Relaxed structures: Pbcn Mo2C(010) on R3m NiS(02-21)

4 cells of Mo2C(010) on 3 of NiS(02-21), with [100] along [2-1-10]; the film is strained by +0.3% and −1.1% in the plane and +0.5% along its normal. The learned potential PET-MAD placed the film on the substrate, for up to three pairs of terminations. DFT then relaxed up to 6 Å on each side of the interface, with the rest of the substrate held and the rest of the film rigid, and the same atoms of each slab alone.

The strained slab of Pbcn Mo2C(010) alone (32 C and 64 Mo atoms), relaxed in r2SCAN+rVV10:
96
Lattice="-7.6673 5.5605 0 -2.2153 -11.121 0 0 0 24" pbc="T T F"
C -3.744 -5.345 6.62
C -7.578 -2.564 6.62
C -0.72 -1.175 6.62
C -4.553 1.606 6.62
Mo -4.999 -8.668 6.807
Mo -5.512 -6.194 6.806
Mo -8.833 -5.888 6.807
Mo -1.975 -4.497 6.807
Mo -9.346 -3.413 6.806
Mo -2.488 -2.023 6.806
Mo -5.809 -1.717 6.807
Mo -6.321 0.757 6.806
C -3.339 -8.821 8.108
C -7.173 -6.041 8.108
C -4.148 -1.871 8.108
C -7.982 0.91 8.108
Mo -3.345 -6.732 8.292
Mo -7.178 -3.952 8.292
Mo -4.143 -3.96 8.293
Mo -7.977 -1.179 8.293
Mo -4.154 0.219 8.292
Mo -1.119 0.211 8.293
Mo -7.987 2.999 8.292
Mo -4.953 2.991 8.293
Mo -4.849 -8.816 9.679
Mo -1.83 -8.827 9.678
C -1.827 -6.736 9.737
Mo -8.683 -6.035 9.679
Mo -5.663 -6.046 9.678
Mo -1.825 -4.645 9.679
C -5.661 -3.956 9.737
Mo -5.659 -1.865 9.679
Mo -2.639 -1.876 9.678
C -2.636 0.215 9.737
Mo -6.473 0.904 9.678
C -6.47 2.995 9.737
C -5.257 -7.43 11.247
Mo -3.284 -6.755 11.249
C -9.091 -4.65 11.247
Mo -7.118 -3.975 11.249
Mo -4.205 -3.936 11.25
C -2.232 -3.26 11.247
Mo -8.038 -1.156 11.25
C -6.066 -0.479 11.247
Mo -4.094 0.196 11.249
Mo -1.18 0.234 11.25
Mo -7.927 2.976 11.249
Mo -5.014 3.014 11.25
Mo -4.792 -8.85 12.739
Mo -1.888 -8.792 12.743
Mo -8.625 -6.07 12.739
Mo -5.721 -6.012 12.743
C -3.743 -5.347 12.746
Mo -1.767 -4.68 12.739
C -7.577 -2.566 12.746
Mo -5.601 -1.9 12.739
Mo -2.697 -1.841 12.743
C -0.719 -1.176 12.746
Mo -6.53 0.939 12.743
C -4.552 1.604 12.746
C -3.342 -8.821 14.264
Mo -3.317 -6.742 14.289
C -7.176 -6.041 14.264
Mo -7.15 -3.962 14.289
Mo -4.174 -3.949 14.285
C -4.151 -1.87 14.264
Mo -8.008 -1.168 14.285
Mo -4.126 0.209 14.289
Mo -1.15 0.222 14.285
C -7.985 0.91 14.264
Mo -7.96 2.989 14.289
Mo -4.983 3.002 14.285
Mo -1.841 -8.824 15.743
Mo -5.675 -6.044 15.743
Mo -2.65 -1.874 15.743
Mo -6.484 0.907 15.743
Mo -4.84 -8.819 15.75
C -1.824 -6.738 15.81
Mo -8.674 -6.039 15.75
Mo -1.816 -4.648 15.75
C -5.658 -3.958 15.81
Mo -5.649 -1.868 15.75
C -2.634 0.213 15.81
C -6.467 2.993 15.81
Mo -3.454 -6.625 17.126
Mo -4.026 -4.067 17.126
Mo -7.288 -3.845 17.126
Mo -7.859 -1.287 17.126
Mo -1.001 0.104 17.126
Mo -4.263 0.325 17.126
Mo -4.835 2.884 17.126
Mo -8.097 3.106 17.126
C -5.257 -7.424 17.346
C -9.091 -4.644 17.346
C -2.233 -3.254 17.346
C -6.066 -0.473 17.346

The interface (32 C, 64 Mo, 45 Ni and 45 S atoms), relaxed in r2SCAN+rVV10:
186
Lattice="-7.6673 5.5605 0 -2.2153 -11.121 0 0 0 38.4" pbc="T T F"
S -8.219 -3.268 7.503
S -2.369 -3.268 7.503
S -4.186 2.292 7.503
Ni -2.505 -9.397 8.129
S -3.346 -7.382 8.061
S -5.972 -5.475 8.059
Ni -8.151 -5.302 8.135
Ni -2.301 -5.302 8.135
Ni -4.322 -3.837 8.129
S -5.164 -1.822 8.061
S -7.789 0.086 8.059
S -1.939 0.086 8.059
Ni -4.118 0.258 8.135
Ni -6.14 1.724 8.129
S -6.981 3.739 8.061
Ni -5.428 -7.487 8.952
Ni -7.245 -1.927 8.952
Ni -1.395 -1.927 8.952
S -9.255 -4.693 9.929
S -3.405 -4.693 9.929
S -5.222 0.867 9.929
Ni -3.404 -6.865 10.271
Ni -5.466 -5.37 10.271
Ni -5.221 -1.304 10.271
Ni -7.283 0.19 10.271
Ni -1.433 0.19 10.271
Ni -7.038 4.257 10.271
S -4.498 -8.879 10.614
S -7.04 -7.035 10.612
S -6.315 -3.319 10.614
S -8.857 -1.475 10.612
S -3.007 -1.475 10.612
S -8.133 2.242 10.614
Ni -8.354 -3.455 11.536
Ni -2.504 -3.455 11.536
Ni -4.321 2.106 11.536
S -4.472 -6.167 12.269
S -6.289 -0.606 12.269
S -0.439 -0.606 12.269
Ni -4.505 -8.336 12.795
Ni -6.524 -6.872 12.795
Ni -6.323 -2.776 12.795
Ni -8.341 -1.312 12.795
Ni -2.491 -1.312 12.795
Ni -8.14 2.785 12.795
S -2.3 -8.523 13.099
S -7.387 -4.834 13.099
S -1.537 -4.834 13.099
S -4.117 -2.963 13.099
S -3.355 0.727 13.099
S -5.934 2.598 13.099
Ni -3.598 -4.953 13.964
Ni -9.456 -4.945 13.96
Ni -5.4 0.573 13.972
S -5.644 -7.64 14.828
S -7.343 -2.108 14.781
S -1.5 -2.1 14.799
Ni -1.773 -8.299 15.219
Ni -3.405 1.288 15.241
Ni -7.47 -4.279 15.286
Ni -1.566 -4.295 15.307
Ni -3.566 -2.821 15.253
Ni -5.483 2.69 15.327
S -3.409 -9.895 15.548
S -5.24 -4.508 15.531
S -4.345 -0.756 15.533
S -8.558 -6.335 15.567
S -2.62 -6.29 15.607
S -7.098 1.126 15.916
Ni -6.362 -0.895 16.294
Ni -4.687 -6.451 16.431
Ni -0.717 -0.743 16.403
S -2.579 -3.568 17.24
S -8.669 -3.388 17.254
S -4.595 1.875 17.264
Ni -8.405 -5.518 17.605
Ni -4.661 -4.116 17.63
Ni -3.082 -9.709 17.747
Ni -4.374 -0.313 17.704
Ni -2.725 -5.709 17.811
S -2.245 -0.235 18.003
S -3.945 -7.709 18.141
S -5.562 -2.166 18.062
Ni -6.273 -7.481 18.241
Ni -6.456 0.91 18.151
S -6.306 -5.316 18.454
Ni -1.441 -2.204 18.458
S -8.412 -0.018 18.7
S -6.885 3.856 18.699
Ni -7.298 -3.332 19.034
C -5.721 0.669 20.067
Mo -4.737 -8.296 20.342
Mo -5.025 -4.404 20.324
C -8.73 -3.517 20.304
C -1.897 -2.231 20.284
Mo -5.672 -1.331 20.283
Mo -1.928 -0.217 20.322
C -4.821 -6.345 20.433
Mo -8.673 -5.56 20.354
Mo -1.805 -4.225 20.364
Mo -5.759 2.638 20.383
Mo -8.753 -1.508 20.457
Mo -2.593 -9.113 21.738
C -3.385 -4.233 21.701
Mo -3.453 -2.181 21.704
C -7.18 -1.445 21.73
C -0.36 -0.08 21.681
Mo -4.138 0.599 21.651
C -4.153 2.67 21.681
Mo -6.418 -6.365 21.808
Mo -3.344 -6.308 21.842
Mo -7.18 -3.553 21.756
Mo -7.166 0.66 21.772
Mo -8.04 3.385 21.791
C -3.784 -0.757 23.248
Mo -4.957 -8.412 23.306
C -2.957 -7.748 23.32
Mo -8.794 -5.61 23.304
C -6.8 -4.933 23.302
Mo -4.803 -4.269 23.325
Mo -1.93 -4.218 23.305
Mo -8.636 -1.494 23.336
Mo -5.766 -1.437 23.308
Mo -1.792 -0.111 23.307
C -7.603 2.011 23.298
Mo -5.604 2.673 23.302
Mo -2.501 -9.154 24.787
Mo -6.333 -6.359 24.769
Mo -3.436 -6.305 24.778
C -1.453 -5.632 24.78
Mo -7.262 -3.522 24.783
C -5.282 -2.85 24.781
Mo -3.304 -2.174 24.768
Mo -7.134 0.59 24.77
Mo -4.244 0.634 24.768
C -2.27 1.302 24.78
Mo -8.081 3.428 24.772
C -6.096 4.092 24.77
Mo -4.901 -8.422 26.318
C -4.881 -6.334 26.322
Mo -8.735 -5.642 26.318
Mo -1.877 -4.252 26.318
Mo -4.863 -4.244 26.32
C -8.715 -3.554 26.322
C -1.857 -2.164 26.322
Mo -8.697 -1.464 26.32
Mo -5.71 -1.471 26.318
Mo -1.839 -0.074 26.32
C -5.691 0.616 26.322
Mo -5.672 2.707 26.32
Mo -2.537 -9.1 27.795
Mo -3.391 -6.351 27.794
Mo -6.37 -6.32 27.795
C -3.369 -4.251 27.786
Mo -7.224 -3.57 27.794
Mo -3.346 -2.15 27.795
C -7.203 -1.471 27.786
C -0.345 -0.08 27.786
Mo -7.179 0.631 27.795
Mo -4.2 0.6 27.794
C -4.178 2.7 27.786
Mo -8.033 3.38 27.794
Mo -4.984 -8.354 29.372
C -2.964 -7.724 29.392
Mo -8.817 -5.574 29.372
C -6.798 -4.944 29.392
Mo -4.779 -4.317 29.373
Mo -1.959 -4.184 29.372
Mo -8.612 -1.537 29.373
Mo -5.793 -1.404 29.372
C -3.773 -0.774 29.392
Mo -1.754 -0.147 29.373
C -7.607 2.007 29.392
Mo -5.588 2.634 29.373
Mo -2.556 -9.304 30.593
Mo -6.39 -6.524 30.593
Mo -3.374 -6.143 30.595
Mo -7.207 -3.363 30.595
Mo -3.365 -2.354 30.593
Mo -7.199 0.427 30.593
Mo -4.183 0.808 30.595
Mo -8.017 3.588 30.595
C -1.45 -5.641 30.932
C -5.283 -2.86 30.932
C -2.259 1.31 30.932
C -6.093 4.09 30.932

The strained slab of Pbcn Mo2C(010) alone (32 C and 64 Mo atoms), relaxed in r2SCAN+rVV10:
96
Lattice="-7.6673 5.5605 0 -2.2153 -11.121 0 0 0 24" pbc="T T F"
C -4.896 -6.335 6.644
C -8.73 -3.555 6.644
C -1.872 -2.165 6.644
C -5.705 0.615 6.644
Mo -4.776 -8.327 6.961
Mo -8.61 -5.547 6.961
Mo -5.019 -4.343 6.962
Mo -1.752 -4.156 6.961
Mo -8.852 -1.563 6.962
Mo -5.585 -1.376 6.961
Mo -1.994 -0.173 6.962
Mo -5.828 2.607 6.962
Mo -2.609 -9.088 8.154
Mo -3.352 -6.363 8.155
Mo -6.443 -6.308 8.154
C -3.385 -4.25 8.16
Mo -7.186 -3.582 8.155
Mo -3.418 -2.137 8.154
C -7.219 -1.47 8.16
C -0.361 -0.079 8.16
Mo -7.252 0.643 8.154
Mo -4.161 0.588 8.155
C -4.194 2.701 8.16
Mo -7.995 3.368 8.155
C -2.981 -7.726 9.728
C -6.814 -4.945 9.728
C -3.79 -0.775 9.728
C -7.623 2.005 9.728
Mo -4.997 -8.391 9.773
Mo -8.831 -5.611 9.773
Mo -4.798 -4.28 9.773
Mo -1.972 -4.22 9.773
Mo -8.632 -1.5 9.773
Mo -5.806 -1.44 9.773
Mo -1.774 -0.109 9.773
Mo -5.607 2.671 9.773
Mo -2.511 -9.13 11.242
Mo -6.345 -6.35 11.242
Mo -3.449 -6.321 11.242
C -1.468 -5.64 11.226
Mo -7.283 -3.541 11.242
C -5.301 -2.86 11.226
Mo -3.321 -2.179 11.242
Mo -7.154 0.601 11.242
Mo -4.258 0.63 11.242
C -2.277 1.31 11.226
Mo -8.092 3.41 11.242
C -6.111 4.091 11.226
Mo -4.917 -8.424 12.775
C -4.897 -6.336 12.779
Mo -8.75 -5.644 12.775
Mo -1.892 -4.253 12.775
Mo -4.879 -4.246 12.777
C -8.731 -3.556 12.779
C -1.873 -2.166 12.779
Mo -8.712 -1.466 12.777
Mo -5.726 -1.473 12.775
Mo -1.854 -0.075 12.777
C -5.706 0.614 12.779
Mo -5.688 2.705 12.777
C -3.385 -4.253 14.243
C -7.219 -1.472 14.243
C -0.36 -0.082 14.243
C -4.194 2.698 14.243
Mo -2.552 -9.102 14.252
Mo -3.406 -6.353 14.251
Mo -6.386 -6.322 14.252
Mo -7.24 -3.572 14.251
Mo -3.361 -2.152 14.252
Mo -7.195 0.629 14.252
Mo -4.215 0.598 14.251
Mo -8.049 3.378 14.251
Mo -4.999 -8.356 15.828
C -2.98 -7.726 15.848
Mo -8.833 -5.576 15.828
C -6.813 -4.946 15.848
Mo -4.794 -4.319 15.83
Mo -1.975 -4.186 15.828
Mo -8.628 -1.539 15.83
Mo -5.809 -1.406 15.828
C -3.789 -0.775 15.848
Mo -1.77 -0.149 15.83
C -7.622 2.005 15.848
Mo -5.603 2.632 15.83
Mo -2.572 -9.306 17.05
Mo -6.405 -6.526 17.05
Mo -3.381 -2.356 17.05
Mo -7.215 0.425 17.05
Mo -3.389 -6.145 17.052
Mo -7.223 -3.365 17.052
Mo -4.199 0.806 17.052
Mo -8.032 3.586 17.052
C -1.465 -5.643 17.388
C -5.299 -2.862 17.388
C -2.275 1.308 17.388
C -6.108 4.088 17.388
